Relaxed surfaces of ScW2 (Fd-3m)

Miller indices refer to the conventional cell with roughly a = 7.6 Å. A slab's termination, or an adsorbate's site, needn't be the most stable one. Unless it was free, the lattice is the bulk crystal's, which may come from another functional.

A (111) slab with NH3 added as an adsorbate (3 H, 1 N, 16 Sc and 32 W atoms), relaxed in r2SCAN with the first 26 atoms held:
52
Lattice="5.3841 9.3255 0 -5.3841 9.3255 0 0 0 23.6922" pbc="T T F"
W -1.346 2.346 6.463
W -1.346 11.672 6.463
Sc 1.346 3.918 6.92
Sc -1.346 8.518 6.925
Sc 4.038 8.518 6.925
Sc 1.346 13.243 6.92
W 0.008 1.549 8.407
W -1.346 3.941 8.396
W -2.714 6.251 8.447
W 0.022 6.251 8.447
W 2.67 6.251 8.447
W -4.038 8.488 8.436
W 1.346 8.488 8.436
W -2.701 10.875 8.407
W 0.008 10.875 8.407
W 2.684 10.875 8.407
W -1.346 13.266 8.396
W 0.022 15.577 8.447
Sc -1.346 8.541 10.047
Sc 4.038 8.541 10.047
Sc 1.346 3.896 10.059
Sc 1.346 13.222 10.059
W -1.346 5.477 10.619
W -4.038 10.065 10.574
W 1.346 10.065 10.574
W -1.346 14.803 10.619
Sc -4.038 7 11.146
Sc 1.346 7.001 11.146
Sc -1.347 11.648 11.128
Sc 4.039 11.648 11.129
W -2.665 9.292 12.737
W 5.357 9.292 12.737
W -2.681 4.667 12.784
W -0.006 4.666 12.788
W -1.342 7.055 12.763
W 4.035 7.055 12.763
W -0.02 9.286 12.751
W 2.712 9.286 12.751
W -4.038 11.593 12.806
W 1.346 11.597 12.784
W -2.686 13.991 12.788
W -0.011 13.992 12.784
Sc -4.037 7.034 14.319
Sc 1.346 7.019 14.27
Sc -1.341 11.634 14.263
Sc 4.033 11.633 14.264
W 1.346 3.868 14.736
W 1.346 13.183 14.721
H -4.007 9.103 15.961
N -4.016 8.153 16.341
H -3.19 8.046 16.922
H 0.546 17.391 16.93

A (311) slab (16 Sc and 32 W atoms), relaxed in r2SCAN:
48
Lattice="9.3255 0 0 3.1085 10.3098 0 0 0 24.0832" pbc="T T F"
W 5.444 5.365 7.725
Sc 8.649 1.615 8.396
Sc 10.167 6.776 8.378
W 3.174 4.71 8.699
W 7.672 4.714 8.684
W 3.951 7.2 8.678
W 4.656 9.917 8.736
W 2.274 2.08 8.761
W 9.35 9.847 8.767
Sc 6.933 7.666 8.94
Sc 5.412 2.668 8.975
W 10.092 3.968 9.695
W 11.703 9.142 9.694
Sc 3.862 0.25 10.641
Sc 5.427 5.39 10.654
W 6.992 0.721 10.85
W 8.55 5.852 10.843
W 9.326 8.425 10.819
W 3.105 3.267 10.931
W 7.761 3.276 10.877
W 4.683 8.451 10.896
Sc 0.791 1.174 11.205
Sc 2.353 6.315 11.167
W 7.003 7.731 12.031
W 5.431 2.579 12.052
Sc 10.081 3.995 12.916
Sc 11.643 9.136 12.878
W 7.751 1.858 13.188
W 3.884 4.458 13.24
W 4.673 7.034 13.206
W 9.329 7.042 13.152
W 5.442 9.589 13.233
W 3.108 1.884 13.264
Sc 7.007 4.92 13.429
Sc 8.572 10.059 13.443
W 0.731 1.168 14.389
W 2.342 6.342 14.388
Sc 5.501 2.644 15.143
Sc 7.022 7.642 15.108
W 7.778 0.392 15.347
W 3.084 0.462 15.317
W 10.16 8.23 15.322
W 8.483 3.11 15.405
W 4.762 5.595 15.399
W 9.26 5.6 15.384
Sc 2.267 3.534 15.706
Sc 3.785 8.695 15.687
W 6.99 4.945 16.358

A (311) slab with H2O added as an adsorbate (2 H, 1 O, 16 Sc and 32 W atoms), relaxed in r2SCAN with the first 25 atoms held:
51
Lattice="9.3255 0 0 3.1085 10.3098 0 0 0 24.0832" pbc="T T F"
W 5.444 5.365 6.475
Sc 8.649 1.615 7.146
Sc 10.167 6.776 7.128
W 3.174 4.71 7.449
W 7.672 4.714 7.434
W 3.951 7.2 7.428
W 2.274 2.08 7.511
W 9.35 9.847 7.517
W 4.656 9.917 7.486
Sc 5.412 2.668 7.725
Sc 6.933 7.666 7.69
W 10.092 3.968 8.445
W 11.703 9.142 8.444
Sc 3.862 0.25 9.391
Sc 5.427 5.39 9.404
W 6.992 0.721 9.6
W 7.761 3.276 9.627
W 8.55 5.852 9.593
W 9.326 8.425 9.569
W 4.683 8.451 9.646
W 3.105 3.267 9.681
Sc 2.353 6.315 9.917
Sc 0.791 1.174 9.955
W 5.431 2.579 10.802
W 7.003 7.731 10.781
Sc 11.644 9.134 11.631
Sc 10.083 3.995 11.672
W 7.751 1.857 11.937
W 9.33 7.044 11.902
W 3.108 1.886 12.018
W 3.881 4.458 11.989
W 4.671 7.032 11.956
W 5.441 9.591 11.981
Sc 7.005 4.923 12.176
Sc 8.575 10.058 12.19
W 2.339 6.344 13.149
W 0.731 1.166 13.151
Sc 5.501 2.646 13.889
Sc 7.023 7.646 13.858
W 3.093 0.449 14.059
W 7.788 0.391 14.106
W 8.464 3.116 14.141
W 4.756 5.602 14.148
W 9.253 5.609 14.137
W 10.159 8.233 14.08
Sc 3.789 8.692 14.438
Sc 2.272 3.532 14.538
W 6.984 4.949 15.108
H 1.112 2.262 16.422
O 1.654 3.05 16.633
H 10.319 3.727 16.864

A (311) slab with H2O added as an adsorbate (2 H, 1 O, 16 Sc and 32 W atoms), relaxed in r2SCAN with the first 25 atoms held:
51
Lattice="9.3255 0 0 3.1085 10.3098 0 0 0 24.0832" pbc="T T F"
W 5.444 5.365 6.475
Sc 8.649 1.615 7.146
Sc 10.167 6.776 7.128
W 3.174 4.71 7.449
W 7.672 4.714 7.434
W 3.951 7.2 7.428
W 2.274 2.08 7.511
W 9.35 9.847 7.517
W 4.656 9.917 7.486
Sc 5.412 2.668 7.725
Sc 6.933 7.666 7.69
W 10.092 3.968 8.445
W 11.703 9.142 8.444
Sc 3.862 0.25 9.391
Sc 5.427 5.39 9.404
W 6.992 0.721 9.6
W 7.761 3.276 9.627
W 8.55 5.852 9.593
W 9.326 8.425 9.569
W 4.683 8.451 9.646
W 3.105 3.267 9.681
Sc 2.353 6.315 9.917
Sc 0.791 1.174 9.955
W 5.431 2.579 10.802
W 7.003 7.731 10.781
Sc 11.641 9.136 11.627
Sc 10.078 3.995 11.667
W 7.751 1.859 11.94
W 9.328 7.044 11.902
W 3.108 1.886 12.015
W 3.885 4.461 11.993
W 4.673 7.032 11.96
W 5.441 9.589 11.982
Sc 7.006 4.921 12.17
Sc 8.573 10.058 12.194
W 0.73 1.165 13.136
W 2.336 6.342 13.133
Sc 5.503 2.652 13.899
Sc 7.022 7.634 13.856
W 7.781 0.391 14.1
W 3.083 0.458 14.066
W 9.255 5.597 14.146
W 10.163 8.225 14.077
W 8.48 3.11 14.164
W 4.754 5.601 14.166
Sc 2.26 3.534 14.449
Sc 3.787 8.694 14.432
W 6.981 4.958 15.147
O 7.048 5.225 17.365
H 7.993 5.338 17.542
H 6.638 6.084 17.54

A (311) slab with NH3 added as an adsorbate (3 H, 1 N, 16 Sc and 32 W atoms), relaxed in r2SCAN with the first 25 atoms held:
52
Lattice="9.3255 0 0 3.1085 10.3098 0 0 0 24.0832" pbc="T T F"
W 5.444 5.365 6.475
Sc 8.649 1.615 7.146
Sc 10.167 6.776 7.128
W 3.174 4.71 7.449
W 7.672 4.714 7.434
W 3.951 7.2 7.428
W 2.274 2.08 7.511
W 9.35 9.847 7.517
W 4.656 9.917 7.486
Sc 5.412 2.668 7.725
Sc 6.933 7.666 7.69
W 10.092 3.968 8.445
W 11.703 9.142 8.444
Sc 3.862 0.25 9.391
Sc 5.427 5.39 9.404
W 6.992 0.721 9.6
W 7.761 3.276 9.627
W 8.55 5.852 9.593
W 9.326 8.425 9.569
W 4.683 8.451 9.646
W 3.105 3.267 9.681
Sc 2.353 6.315 9.917
Sc 0.791 1.174 9.955
W 5.431 2.579 10.802
W 7.003 7.731 10.781
Sc 11.641 9.136 11.626
Sc 10.078 3.996 11.667
W 7.75 1.859 11.94
W 9.328 7.043 11.905
W 3.109 1.885 12.014
W 3.885 4.461 11.994
W 4.673 7.033 11.96
W 5.441 9.588 11.981
Sc 7.007 4.921 12.167
Sc 8.572 10.058 12.194
W 0.731 1.166 13.135
W 2.336 6.345 13.133
Sc 5.503 2.652 13.898
Sc 7.019 7.633 13.861
W 7.783 0.391 14.102
W 3.085 0.46 14.065
W 10.159 8.23 14.078
W 8.482 3.112 14.165
W 4.746 5.599 14.167
W 9.26 5.598 14.151
Sc 2.264 3.53 14.444
Sc 3.783 8.698 14.429
W 6.976 4.95 15.145
N 6.96 5.008 17.383
H 7.233 4.098 17.74
H 7.637 5.694 17.699
H 6.051 5.248 17.764

A (311) slab with NH3 added as an adsorbate (3 H, 1 N, 16 Sc and 32 W atoms), relaxed in r2SCAN with the first 25 atoms held:
52
Lattice="9.3255 0 0 3.1085 10.3098 0 0 0 24.0832" pbc="T T F"
W 5.444 5.365 6.475
Sc 8.649 1.615 7.146
Sc 10.167 6.776 7.128
W 3.174 4.71 7.449
W 7.672 4.714 7.434
W 3.951 7.2 7.428
W 2.274 2.08 7.511
W 9.35 9.847 7.517
W 4.656 9.917 7.486
Sc 5.412 2.668 7.725
Sc 6.933 7.666 7.69
W 10.092 3.968 8.445
W 11.703 9.142 8.444
Sc 3.862 0.25 9.391
Sc 5.427 5.39 9.404
W 6.992 0.721 9.6
W 7.761 3.276 9.627
W 8.55 5.852 9.593
W 9.326 8.425 9.569
W 4.683 8.451 9.646
W 3.105 3.267 9.681
Sc 2.353 6.315 9.917
Sc 0.791 1.174 9.955
W 5.431 2.579 10.802
W 7.003 7.731 10.781
Sc 11.643 9.135 11.629
Sc 10.082 3.995 11.669
W 7.75 1.858 11.937
W 9.33 7.044 11.903
W 3.108 1.885 12.016
W 3.881 4.458 11.988
W 4.672 7.031 11.954
W 5.442 9.591 11.981
Sc 7.006 4.921 12.177
Sc 8.573 10.06 12.191
W 0.727 1.167 13.145
W 2.34 6.342 13.15
Sc 5.5 2.647 13.885
Sc 7.022 7.646 13.858
W 7.782 0.39 14.104
W 3.084 0.456 14.062
W 4.76 5.604 14.147
W 9.253 5.603 14.134
W 10.159 8.231 14.076
W 8.474 3.112 14.156
Sc 3.789 8.692 14.432
Sc 2.252 3.533 14.547
W 6.984 4.948 15.107
N 2.28 3.642 16.844
H 1.977 4.584 17.079
H 1.609 2.995 17.248
H 3.183 3.485 17.279

A (111) slab (16 Sc and 32 W atoms), relaxed in r2SCAN:
48
Lattice="5.3841 0 0 0 9.3255 0 0 0 32.4844" pbc="T T F"
W 4.038 2.334 7.7
Sc 1.346 3.898 8.166
Sc 4.038 8.528 8.183
W 4.038 3.936 9.63
W 0.008 1.546 9.651
W 2.685 1.546 9.651
W 0.023 6.249 9.697
W 2.669 6.249 9.697
W 1.346 8.494 9.713
Sc 1.346 3.898 11.297
Sc 4.038 8.537 11.307
W 1.346 0.754 11.837
W 4.038 5.462 11.848
Sc 4.038 2.336 12.387
Sc 1.346 6.991 12.41
W 1.346 2.334 14.032
W 0.001 4.665 14.041
W 2.691 4.665 14.041
W 0.003 0.007 14.054
W 2.689 0.007 14.054
W 4.038 6.989 14.062
Sc 4.038 2.33 15.689
Sc 1.346 6.997 15.691
W 1.346 3.882 16.237
W 4.038 8.552 16.247
Sc 1.346 0.778 16.796
Sc 4.038 5.437 16.793
W 2.695 3.102 18.43
W 5.381 3.102 18.43
W 1.346 5.445 18.422
W 2.693 7.769 18.444
W 5.383 7.769 18.444
W 4.038 0.775 18.452
Sc 1.346 0.773 20.097
Sc 4.038 5.443 20.074
W 4.038 2.354 20.647
W 1.346 6.972 20.637
Sc 1.346 3.897 21.178
Sc 4.038 8.536 21.187
W 2.7 1.563 22.833
W 5.377 1.563 22.833
W 4.038 3.94 22.771
W 2.715 6.185 22.787
W 5.362 6.185 22.787
W 1.346 8.498 22.854
Sc 1.346 3.906 24.302
Sc 4.038 8.536 24.318
W 1.346 0.775 24.785

A (111) slab (8 Sc and 16 W atoms), relaxed in r2SCAN with the first 12 atoms held:
24
Lattice="5.3841 0 0 -2.6921 4.6628 0 0 0 31.9349" pbc="T T F"
W 4.038 0.777 11.846
Sc 1.346 2.331 12.396
W 0 0 14.044
W 2.692 0 14.044
W -1.346 2.331 14.044
Sc 1.346 2.331 15.693
W -1.346 3.886 16.242
Sc 4.038 0.777 16.792
W 1.346 0.777 18.44
W 0 3.109 18.44
W 2.692 3.109 18.44
Sc 4.038 0.777 20.089
W 1.346 2.331 7.687
Sc -1.346 3.886 8.152
W -0.004 1.552 9.657
W 2.696 1.552 9.657
W 1.346 3.89 9.657
Sc -1.346 3.886 11.319
W 1.346 2.331 20.643
Sc -1.346 3.886 21.185
W -0.032 1.536 22.799
W 2.724 1.536 22.799
W 1.346 3.923 22.799
Sc -1.346 3.886 24.275

A (100) slab (16 Sc and 32 W atoms), relaxed in r2SCAN:
48
Lattice="5.3841 0 0 0 10.7682 0 0 0 30.1286" pbc="T T F"
W 1.399 6.73 7.67
W 3.985 6.73 7.67
Sc 2.692 4.113 8.476
Sc 2.692 9.347 8.476
W 0 5.338 9.319
W 0 8.122 9.319
W 0 0.075 9.495
W 0 2.617 9.495
Sc 2.692 6.73 10.301
Sc 2.692 1.346 10.398
W 1.351 4.003 11.241
W 4.033 4.003 11.241
W 1.351 9.457 11.241
W 4.033 9.457 11.241
Sc 0 1.346 12.239
Sc 0 6.73 12.174
W 2.692 5.38 13.121
W 2.692 8.08 13.121
W 2.692 2.7 13.205
W 2.692 10.76 13.205
Sc 0 4.037 14.106
Sc 0 9.423 14.106
W 1.355 6.73 15.042
W 4.029 6.73 15.042
W 1.337 1.346 15.086
W 4.047 1.346 15.086
Sc 2.692 4.039 16.022
Sc 2.692 9.421 16.022
W 0 5.376 16.924
W 0 8.084 16.924
W 0 2.696 17.007
W 0 10.764 17.007
Sc 2.692 6.73 17.89
Sc 2.692 1.346 17.954
W 1.341 4.073 18.888
W 4.043 4.073 18.888
W 1.341 9.387 18.888
W 4.043 9.387 18.888
Sc 0 6.73 19.731
Sc 0 1.346 19.827
W 2.692 5.46 20.634
W 2.692 8.001 20.634
W 2.692 2.738 20.81
W 2.692 10.723 20.81
Sc 0 3.963 21.653
Sc 0 9.497 21.653
W 1.293 1.346 22.459
W 4.091 1.346 22.459

A (311) slab (20 Sc and 40 W atoms), relaxed in r2SCAN:
60
Lattice="9.3255 0 0 3.1085 10.3098 0 0 0 26.379" pbc="T T F"
W 5.456 5.372 7.721
Sc 8.64 1.612 8.397
Sc 10.162 6.779 8.39
W 2.274 2.073 8.731
W 3.187 4.699 8.691
W 7.673 4.711 8.701
W 3.964 7.203 8.676
W 4.663 9.908 8.726
W 9.338 9.854 8.794
Sc 5.423 2.662 8.98
Sc 6.944 7.663 8.963
W 10.092 3.963 9.674
W 11.696 9.146 9.687
Sc 3.872 0.245 10.642
Sc 5.442 5.386 10.66
W 9.325 8.424 10.836
W 6.988 0.726 10.869
W 3.111 3.26 10.878
W 7.764 3.275 10.89
W 8.554 5.851 10.856
W 4.685 8.453 10.869
Sc 2.353 6.32 11.14
Sc 0.781 1.169 11.178
W 5.444 2.58 12.096
W 7.01 7.721 12.086
Sc 10.089 3.987 12.883
Sc 11.651 9.142 12.883
W 3.096 1.873 13.199
W 7.761 1.875 13.213
W 3.886 4.452 13.189
W 4.676 7.031 13.18
W 9.336 7.029 13.166
W 5.44 9.607 13.189
Sc 7.008 4.917 13.496
Sc 8.555 10.072 13.496
W 0.761 1.183 14.293
W 2.327 6.323 14.283
Sc 5.418 2.584 15.239
Sc 6.99 7.735 15.201
W 3.086 0.451 15.51
W 7.772 0.48 15.543
W 8.543 3.053 15.523
W 4.66 5.644 15.501
W 9.333 5.629 15.489
W 10.108 8.178 15.51
Sc 2.329 3.517 15.719
Sc 3.899 8.659 15.737
W 7.005 4.941 16.705
W 8.509 10.068 16.692
Sc 0.828 1.241 17.416
Sc 2.348 6.242 17.399
W 5.497 6.831 17.648
W 10.867 9.36 17.585
W 3.807 1.701 17.703
W 4.584 4.205 17.688
W 9.424 4.193 17.678
W 6.217 9.306 17.653
Sc 6.934 2.125 17.989
Sc 8.457 7.292 17.982
W 2.315 3.532 18.658

A (110) slab (10 Sc and 20 W atoms), relaxed in r2SCAN with the first 12 atoms held:
30
Lattice="5.3841 0 0 0 7.6143 0 0 0 27.0142" pbc="T T F"
Sc 1.346 0.952 11.488
W 0 3.807 11.488
W 2.692 3.807 11.488
Sc 4.038 6.662 11.488
W 4.038 1.904 12.834
W 1.346 5.711 12.834
W 0 0 14.18
W 2.692 0 14.18
Sc 1.346 2.855 14.18
Sc 4.038 4.759 14.18
W 4.038 1.904 15.526
W 1.346 5.711 15.526
W 4.038 1.898 7.643
W 1.346 5.716 7.643
W 0 0 8.772
W 2.692 0 8.772
Sc 1.346 2.842 8.813
Sc 4.038 4.773 8.813
W 4.038 1.909 10.117
W 1.346 5.705 10.117
Sc 1.346 0.921 16.875
W 0 3.807 16.927
W 2.692 3.807 16.927
Sc 4.038 6.693 16.875
W 4.038 1.862 18.213
W 1.346 5.752 18.213
W 0 0 19.414
W 2.692 0 19.414
Sc 1.346 2.727 19.418
Sc 4.038 4.887 19.418

A (331) slab (24 Sc and 48 W atoms), relaxed in r2SCAN:
72
Lattice="10.7682 0 0 2.6921 11.7344 0 0 0 25.381" pbc="T T F"
W 4.032 2.877 7.697
Sc 9.419 7.54 7.836
Sc 4.033 7.649 7.802
W 2.694 4.959 8.371
W 5.372 4.958 8.371
W 8.08 4.961 8.478
W 10.76 4.958 8.475
W 9.378 10.776 8.546
W 4.083 10.787 8.552
Sc 1.382 2.196 9.021
Sc 6.687 2.192 9.018
W 6.741 6.998 9.206
W 12.098 7.001 9.21
Sc 9.421 0.247 9.486
Sc 4.04 0.314 9.468
W 2.684 9.226 10.049
W 10.776 9.218 10.043
W 4.038 3.403 10.119
W 9.419 3.419 10.076
W 5.385 9.219 10.059
W 8.07 9.215 10.052
Sc 9.422 6.448 10.741
Sc 4.035 6.46 10.71
W 4.03 11.432 10.949
W 9.429 11.43 10.936
Sc 6.735 4.634 11.149
Sc 1.339 4.635 11.15
W 2.688 1.856 11.843
W 5.389 1.855 11.844
W 8.079 1.85 11.791
W 10.764 1.851 11.795
W 6.721 7.711 11.798
W 12.122 7.717 11.794
Sc 6.731 10.789 12.475
Sc 12.114 10.8 12.48
W 4.038 4.013 12.703
W 9.422 4.016 12.678
Sc 4.038 8.963 12.901
Sc 9.422 8.974 12.906
W 8.071 6.174 13.537
W 10.772 6.173 13.538
W 1.338 0.312 13.587
W 6.739 0.318 13.583
W 2.697 6.178 13.586
W 5.381 6.178 13.59
Sc 1.353 3.394 14.231
Sc 6.725 3.395 14.232
W 6.723 8.333 14.445
W 12.122 8.331 14.432
Sc 4.038 1.581 14.64
Sc 9.425 1.568 14.671
W 4.041 4.61 15.305
W 9.422 4.626 15.262
W 2.7 10.538 15.332
W 5.376 10.545 15.338
W 8.082 10.549 15.329
W 10.767 10.544 15.322
Sc 9.421 7.715 15.913
Sc 4.039 7.782 15.895
W 1.363 1.028 16.171
W 6.719 1.031 16.175
Sc 6.773 5.836 16.363
Sc 12.078 5.833 16.36
W 6.774 8.987 16.835
W 12.07 8.976 16.829
W 2.7 3.071 16.906
W 5.381 3.068 16.903
W 8.089 3.071 17.01
W 10.766 3.07 17.01
Sc 4.041 0.489 17.546
Sc 9.428 0.38 17.579
W 9.428 5.152 17.684

A (210) slab (12 Sc and 24 W atoms), relaxed in r2SCAN with the first 15 atoms held:
36
Lattice="7.6143 0 0 -3.8071 8.513 0 0 0 24.69" pbc="T T F"
Sc 2.855 4.682 10.43
W 0 3.405 10.855
W 1.904 7.662 10.855
Sc 4.759 2.128 11.281
W 0 0.851 11.707
W -1.904 5.108 11.707
Sc -0.952 8.087 12.132
W 1.904 2.554 12.558
W 3.807 6.81 12.558
Sc 0.952 5.533 12.983
W 5.711 0 13.409
W 3.807 4.257 13.409
Sc -0.952 2.98 13.835
W 3.807 1.703 14.26
W -1.904 5.959 14.26
W 1.987 0.916 7.695
W 3.716 5.085 7.685
Sc 1.044 3.852 7.998
W 3.813 2.623 8.356
W 1.964 6.712 8.419
Sc 6.69 1.251 8.758
W 3.854 0.002 9.156
W 5.65 4.247 9.203
Sc -2.85 7.208 9.584
W 1.911 1.699 10.026
W -0.005 5.94 9.963
Sc 0.922 0.46 14.67
W 1.843 3.386 15.11
W 0.025 7.672 15.16
Sc 2.867 6.378 15.514
W 5.703 0.952 15.915
W 0.009 5.035 15.935
Sc 4.838 3.809 16.238
W -0.109 2.575 16.605
W -1.841 6.816 16.576
Sc 2.858 1.257 17.014

A (211) slab (14 Sc and 28 W atoms), relaxed in r2SCAN with the first 14 atoms held:
42
Lattice="5.3841 0 0 0 13.1883 0 0 0 25.7798" pbc="T T F"
W 0 10.99 11.336
W 2.692 10.99 11.336
Sc 4.038 0.55 12.113
W 1.346 2.198 12.113
Sc 4.038 3.847 12.113
W 4.038 8.792 12.113
W 0 6.594 12.89
W 2.692 6.594 12.89
W 1.346 4.396 13.667
Sc 1.346 9.342 13.667
W 4.038 10.99 13.667
Sc 1.346 12.639 13.667
W 0 2.198 14.444
W 2.692 2.198 14.444
Sc 1.346 3.968 7.606
W 4.038 2.322 7.669
W 0.076 6.598 8.376
W 2.616 6.598 8.376
W 4.038 4.469 8.965
Sc 4.038 9.319 9.054
Sc 4.038 12.665 9.116
W 1.346 10.924 9.196
W 0.002 2.222 9.778
W 2.69 2.222 9.778
W 4.038 6.638 10.542
W 1.346 0.013 10.551
Sc 1.346 4.977 10.577
Sc 1.346 8.239 10.585
Sc 4.038 4.978 15.181
W 1.346 6.623 15.214
Sc 4.038 8.266 15.207
W 4.038 0.013 15.3
W 0.024 10.973 15.964
W 2.668 10.973 15.964
Sc 1.346 0.503 16.687
W 4.038 2.349 16.671
Sc 1.346 3.929 16.723
W 1.346 8.825 16.74
W 2.741 6.604 17.447
W 5.335 6.604 17.447
W 4.038 4.465 18.027
Sc 4.038 9.33 18.141
